Relaxed structures from a DFT study of one Au atom on free-standing monolayer h-BN with a four-atom hole (one N and its three neighbours)

They can include metastable forms and reference structures, such as a clean host or a free molecule. Learned potentials proposed many of the starting structures, and made any amorphous part.

A slab (AuB33N35, net moment 1 μB), relaxed in r2SCAN+rVV10:
69
Lattice="14.9964 0 0 -7.4982 12.9873 0 0 0 14" pbc="T T F"
N -1.222 2.288 6.478
N 2.584 0.031 6.58
B 12.506 2.886 6.72
N 5.026 0.028 6.807
B 3.779 0.77 6.81
B 0.025 2.842 6.821
N -2.496 4.345 6.779
B 11.251 5.072 6.839
N -3.749 10.863 6.813
B -5.01 11.602 6.82
B -2.495 11.572 6.813
N 7.526 0.013 6.915
B 6.283 0.744 6.88
N 11.287 2.147 6.859
N 6.282 2.184 6.938
N 8.782 2.172 6.936
B 10.038 2.882 6.895
N 0.013 4.319 6.898
N 10.014 4.338 6.878
B -1.245 5.049 6.85
B 8.767 5.069 6.944
N -3.759 6.523 6.867
N -1.255 6.497 6.891
B -2.507 7.233 6.869
B 9.988 7.26 6.918
N -5.024 8.716 6.92
N -2.514 8.68 6.862
B -3.765 9.416 6.857
B -1.262 9.393 6.892
N -1.257 10.839 6.867
N -6.239 10.913 6.943
B -0.007 11.557 6.926
B 8.794 0.726 6.953
B 11.357 0.693 6.987
N 3.789 2.191 6.962
B 2.534 2.879 7.032
B 5.037 2.908 6.99
B 7.535 2.901 6.954
N 7.521 4.347 6.987
B 1.255 5.041 7.001
N 1.238 6.484 7.019
N 8.751 6.522 6.964
B -0.01 7.215 6.957
B 7.503 7.245 7.05
N -0.018 8.659 6.958
B 1.227 9.378 7.038
B 8.715 9.468 6.994
N 1.221 10.822 7.016
Au 7.209 12.225 6.996
N 2.545 12.985 7.017
N 1.276 2.219 7.126
N 2.511 4.33 7.066
N 5.022 4.346 7.066
B 3.763 5.051 7.093
B 6.271 5.068 7.053
N 3.744 6.49 7.132
N 6.257 6.512 7.104
B 2.484 7.201 7.099
N 2.466 8.638 7.131
N 7.489 8.697 7.087
B 2.462 11.546 7.097
N 5.066 12.904 7.14
B 4.994 7.211 7.168
B 3.705 9.354 7.232
N 4.971 8.648 7.253
B 6.233 9.364 7.262
N 3.656 10.783 7.259
B 4.869 11.516 7.322
N 6.067 10.754 7.522

A slab (AuB33N35, net moment 1 μB), relaxed in r2SCAN+rVV10:
69
Lattice="14.9964 0 0 -7.4982 12.9873 0 0 0 14" pbc="T T F"
N 2.377 0.485 6.533
B 3.808 0.879 6.507
N 1.609 1.816 6.533
N 3.934 2.272 6.467
B 2.665 2.859 6.506
N 0.102 4.125 6.545
N -1.25 6.411 6.548
N -2.572 8.7 6.548
N -3.875 11.014 6.546
N 4.989 0.075 6.553
B 6.276 0.768 6.623
N 6.352 2.21 6.625
B 0.137 2.584 6.575
B 5.151 2.974 6.562
N -2.417 4.2 6.639
N 2.56 4.284 6.552
N 5.09 4.397 6.625
B -1.177 4.913 6.57
B 1.277 4.955 6.558
B 3.803 5.051 6.622
N 1.23 6.411 6.594
N -3.743 6.498 6.627
B -2.506 7.212 6.569
B -0.026 7.157 6.579
N -0.069 8.619 6.614
N -5.07 8.794 6.639
B -1.314 9.387 6.579
B -3.832 9.513 6.57
N -1.332 10.847 6.595
B -2.569 11.616 6.559
B -5.192 11.814 6.575
N 7.487 0.007 6.721
N -1.071 1.904 6.657
B 12.643 2.697 6.72
B 7.599 2.922 6.71
N 10.067 4.317 6.728
N 7.576 4.374 6.719
B 11.323 5.012 6.668
B 6.33 5.12 6.71
B 8.821 5.093 6.729
N 3.749 6.481 6.72
N 8.772 6.561 6.727
B 2.464 7.156 6.709
B 10.001 7.3 6.667
B 8.657 9.602 6.719
N -6.385 11.108 6.657
B -0.07 11.544 6.71
B 8.753 0.711 6.844
N 11.332 2.076 6.845
N 8.82 2.162 6.79
B 10.093 2.854 6.786
N 6.282 6.557 6.788
B 4.993 7.226 6.842
B 7.517 7.314 6.785
N 2.414 8.588 6.832
N 7.463 8.777 6.844
B 1.17 9.334 6.763
N 1.146 10.785 6.833
N 4.939 8.647 7.034
Au 6.762 12.563 6.998
N 2.459 12.942 7.036
B 11.248 0.648 7.114
B 3.642 9.3 7.064
B 6.185 9.418 7.113
B 2.376 11.492 7.065
N 3.545 10.705 7.29
N 6.029 10.769 7.533
B 4.748 11.4 7.518
N 4.842 12.825 7.533

A slab (AuB33N35, net moment 1 μB), relaxed in r2SCAN+rVV10:
69
Lattice="14.9964 0 0 -7.4982 12.9873 0 0 0 14" pbc="T T F"
N 1.218 2.291 6.683
N -6.068 10.724 6.653
N 12.405 0.018 6.81
B -4.873 11.495 6.816
B 2.487 2.882 6.914
N -3.662 10.767 6.913
N -5.068 12.89 6.93
N 9.969 0.018 7.038
B 3.64 0.685 7.002
B 11.215 0.761 7.036
N 3.708 2.142 7.016
B -0.028 2.831 7.031
N 2.493 4.339 7.018
N -4.974 8.635 7.015
B -3.709 9.341 6.998
B 8.762 9.348 6.962
B -2.465 11.535 7.005
B 5.004 11.592 7.05
Au 7.774 12.222 7.05
N -2.546 12.975 7.023
N 7.469 0.004 7.071
B 6.201 0.717 7.065
B 8.712 0.735 7.077
N 6.212 2.163 7.099
N 8.712 2.175 7.127
B 4.957 2.874 7.075
B 7.459 2.891 7.133
N -0.015 4.309 7.127
N 4.979 4.329 7.093
B 1.243 5.04 7.089
B 3.742 5.063 7.076
B 6.226 5.059 7.141
N 1.253 6.488 7.131
N 3.755 6.514 7.115
B 0.007 7.206 7.147
B 2.504 7.224 7.119
B 10.001 7.2 7.121
B 5.005 7.25 7.141
N -2.47 8.627 7.093
N 0.017 8.65 7.126
N 2.512 8.671 7.114
N 5.02 8.707 7.143
N 7.505 8.685 7.126
B -1.23 9.368 7.095
B 1.261 9.384 7.109
B 3.761 9.407 7.106
B 6.279 9.457 7.149
N -1.223 10.812 7.068
N 1.256 10.83 7.086
N 3.746 10.853 7.066
B 0.006 11.548 7.076
B 2.493 11.563 7.054
N 11.206 2.184 7.171
B 9.957 2.899 7.177
B 12.462 2.87 7.238
N 7.473 4.336 7.163
N 9.972 4.337 7.215
B -1.257 5.032 7.197
B 11.231 5.042 7.225
B 8.723 5.059 7.183
N -1.241 6.474 7.18
N 6.242 6.511 7.16
N 8.737 6.502 7.159
N 11.249 6.481 7.178
B -2.488 7.192 7.155
B 7.491 7.234 7.155
N 6.235 10.906 7.167
N 13.719 2.202 7.347
N 12.482 4.321 7.252

A slab (AuB33N35, net moment 1 μB), relaxed in r2SCAN+rVV10:
69
Lattice="14.9964 0 0 -7.4982 12.9873 0 0 0 14" pbc="T T F"
N 4.936 0.036 5.912
N 7.504 0.019 5.897
N 10.073 0.044 5.878
N 2.295 0.295 5.921
N 12.723 0.358 5.856
B 6.23 0.734 5.903
B 8.778 0.737 5.881
B 3.685 0.786 5.918
B 11.32 0.805 5.862
N 13.589 1.843 5.924
N 1.392 1.851 5.925
N 3.786 2.198 5.921
N 6.254 2.177 5.899
N 8.746 2.18 5.872
N 11.211 2.213 5.865
B -0.008 2.421 5.925
B 2.51 2.813 5.927
B 12.487 2.823 5.9
B 5.02 2.912 5.913
B 7.5 2.899 5.886
B 9.979 2.918 5.869
N 0.004 4.085 5.928
N 2.488 4.274 5.932
N 5.002 4.349 5.918
N 7.502 4.345 5.89
N 12.52 4.278 5.905
N 10.004 4.353 5.878
B -1.209 4.947 5.92
B 1.221 4.944 5.934
B 3.74 5.048 5.931
B 11.27 5.047 5.892
B 6.25 5.066 5.909
B 8.757 5.066 5.884
N -1.23 6.45 5.921
N 1.25 6.45 5.937
N -3.739 6.507 5.896
N 3.761 6.512 5.94
N 6.252 6.508 5.92
N 8.763 6.503 5.888
B -2.488 7.229 5.911
B 0.011 7.204 5.931
B 2.51 7.234 5.941
B 7.51 7.198 5.907
B 10.002 7.246 5.89
B 5.019 7.258 5.94
N 7.519 8.622 5.917
N -2.534 8.711 5.914
N 0.012 8.675 5.929
N 2.56 8.717 5.941
N 9.963 8.714 5.891
B -1.261 9.41 5.921
B 1.285 9.413 5.932
B 8.693 9.412 5.9
B -3.821 9.48 5.907
B 3.848 9.496 5.949
N -1.298 10.861 5.917
N 1.312 10.864 5.92
N 8.41 10.859 5.899
N -3.962 10.963 5.914
N 3.97 10.975 5.938
B -2.611 11.59 5.915
B 0.007 11.563 5.911
B 2.624 11.598 5.913
B -5.389 11.787 5.917
N 5.07 8.733 5.954
B 6.356 9.414 5.96
N 6.712 10.88 5.97
B 5.402 11.849 6.077
Au 6.068 11.41 8.144

A slab (B33N35), relaxed in r2SCAN+rVV10:
68
Lattice="14.9964 0 0 -7.4982 12.9873 0 0 0 14" pbc="T T F"
N 4.906 0.002 0.029
N 10.044 0.002 0.029
N 2.262 0.273 0.029
N 12.688 0.273 0.029
B 6.201 0.699 0.029
B 8.75 0.699 0.029
B 3.656 0.754 0.029
B 11.295 0.754 0.029
N 1.373 1.814 0.029
N 13.578 1.814 0.029
N 6.229 2.142 0.029
N 8.722 2.142 0.028
N 3.761 2.166 0.029
N 11.19 2.166 0.028
B -0.023 2.389 0.029
B 2.486 2.78 0.029
B 12.464 2.78 0.029
B 4.995 2.878 0.029
B 7.475 2.864 0.029
B 9.956 2.878 0.028
N -0.023 4.051 0.029
N 2.46 4.239 0.029
N 12.49 4.239 0.029
N 4.975 4.314 0.029
N 7.475 4.31 0.029
N 9.976 4.314 0.029
B -1.239 4.91 0.029
B 1.193 4.91 0.029
B 3.711 5.012 0.029
B 6.223 5.033 0.03
B 8.728 5.033 0.03
B 11.24 5.012 0.03
N -1.263 6.414 0.03
N 1.217 6.414 0.029
N 3.727 6.474 0.029
N 6.221 6.473 0.03
N 8.729 6.473 0.031
N 11.223 6.474 0.03
B -2.523 7.196 0.03
B -0.023 7.168 0.03
B 2.477 7.195 0.029
B 4.985 7.219 0.03
B 7.475 7.174 0.031
B 9.965 7.219 0.03
N -0.023 8.639 0.03
N 7.475 8.599 0.031
N -2.57 8.678 0.03
N 2.524 8.678 0.03
N 5.029 8.689 0.03
N 9.921 8.689 0.031
B -1.297 9.375 0.03
B 1.251 9.375 0.03
B 6.306 9.396 0.03
B 8.645 9.396 0.031
B -3.86 9.451 0.03
B 3.814 9.451 0.03
N -1.33 10.826 0.03
N 1.284 10.826 0.03
N 6.586 10.843 0.03
N 8.365 10.843 0.03
N -3.997 10.933 0.03
N 3.951 10.933 0.03
B -0.023 11.526 0.03
B -2.645 11.557 0.029
B 2.599 11.557 0.03
B -5.436 11.764 0.029
B 5.39 11.764 0.03
N -0.023 12.97 0.029
